Relaxed point defects in Ta2Mg4O9 (P-3c1)

Each is one defect in a periodic cell, named by the atoms that it adds and removes. Nearby atoms may have rearranged, and its site needn't be the most stable one. Unless it was free, the lattice is the bulk crystal's, which may come from another functional.

One Ta vacancy (Mg32O72Ta15, net moment 1 μB), relaxed in r2SCAN:
119
Lattice="-10.3113 0 0 5.1557 -8.9299 0 -15.467 8.9299 14.0295" pbc="T T T"
Mg 0.009 -5.967 0.218
Mg -5.129 -6.043 0.287
Mg -7.798 -1.486 0.278
Mg -2.517 -1.454 0.28
O -7.01 -5.966 1.129
O -1.638 -3.11 1.132
O -9.595 -1.58 1.149
O -6.8 0.101 1.14
O -4.14 -7.546 1.162
O 0.968 -7.509 1.184
O -1.81 -6.03 1.185
O -4.301 -4.367 1.203
O 0.866 -4.36 1.18
O -6.762 -3.034 1.202
O -4.378 -1.566 1.194
O -1.712 0.151 1.155
Ta -7.735 -4.466 1.991
Ta -2.572 -4.495 1.99
Ta -5.13 -0.014 1.988
Ta -10.308 -0.022 2.263
Mg -10.306 -2.972 2.595
Mg -12.881 1.472 2.598
Mg -7.756 1.47 2.618
Mg -5.14 -3.003 2.655
O -11.103 1.408 3.339
O -11.106 -1.396 3.379
O -8.709 -0.034 3.39
O -3.328 -5.778 3.541
O -8.485 -5.732 3.507
O -1.103 -4.484 3.501
O -6.266 -4.435 3.533
O -3.332 -3.206 3.518
O -8.501 -3.145 3.523
O -5.825 -1.314 3.515
O -3.635 0.009 3.546
O -5.885 1.26 3.511
Mg -2.49 -1.521 4.241
Mg -7.679 -1.427 4.182
Mg -5.223 -6.023 4.286
Mg -0.008 -5.962 4.312
Ta -2.597 -4.489 4.989
Ta -7.773 -4.423 4.992
Ta -5.123 -0.005 4.998
O -11.638 0.251 5.743
O -4.298 -4.651 5.846
O -9.489 -4.582 5.83
O -12.145 -2.907 5.823
O -7.094 -2.834 5.841
O -4.095 -1.387 5.844
O -6.875 -0.175 5.811
O -10.32 0.224 5.813
O -14.704 1.546 5.837
O -6.786 3.021 5.833
O -9.716 1.49 5.865
O -11.949 3.132 5.865
Mg -5.151 -2.992 6.755
Mg -7.718 1.431 6.772
Mg -12.897 1.615 6.826
Mg -10.437 -3.142 6.886
Mg -15.491 2.929 7.238
Mg -12.936 -1.591 7.309
Mg -10.36 3.027 7.291
Mg -7.573 -1.505 7.36
O -11.055 -1.558 8.103
O -8.606 0.062 8.125
O -13.867 -3.115 8.199
O -8.728 -3.029 8.156
O -5.805 -1.568 8.206
O -13.703 0.125 8.157
O -16.437 1.37 8.193
O -11.276 1.43 8.21
O -13.659 2.923 8.218
O -8.496 2.857 8.182
O -16.343 4.53 8.24
O -11.207 4.624 8.198
Ta -15.398 0.005 9.03
Ta -10.313 -0.022 8.996
Ta -18.077 4.389 9.042
Ta -12.919 4.485 9.026
Mg -18.026 1.437 9.692
Mg -12.853 1.494 9.709
Mg -20.62 5.941 9.693
Mg -15.494 5.931 9.73
O -14.697 -1.3 10.508
O -9.564 -1.305 10.474
O -16.934 -0.039 10.499
O -11.791 -0.04 10.478
O -14.704 1.279 10.498
O -9.563 1.259 10.476
O -17.305 3.139 10.516
O -12.13 3.186 10.503
O -19.539 4.432 10.511
O -14.381 4.455 10.508
O -17.321 5.73 10.511
O -12.157 5.754 10.5
Mg -12.887 -1.505 11.378
Mg -7.735 -1.509 11.371
Mg -15.462 2.958 11.359
Mg -10.299 2.952 11.371
Ta -15.477 -0.028 12.04
Ta -10.305 -0.021 12.025
Ta -12.871 4.44 12.04
Ta -18.035 4.459 12.048
O -18.892 -0.151 12.785
O -13.756 -0.143 12.818
O -16.216 1.532 12.819
O -11.053 1.54 12.781
O -19.004 3.032 12.826
O -13.848 3.016 12.818
O -21.475 4.328 12.833
O -16.315 4.326 12.824
O -18.795 5.995 12.836
O -13.626 5.991 12.819
O -21.582 7.483 12.836
O -16.438 7.483 12.786
Mg -12.853 1.441 13.812
Mg -18.077 1.458 13.818
Mg -20.615 5.935 13.819
Mg -15.449 5.978 13.813
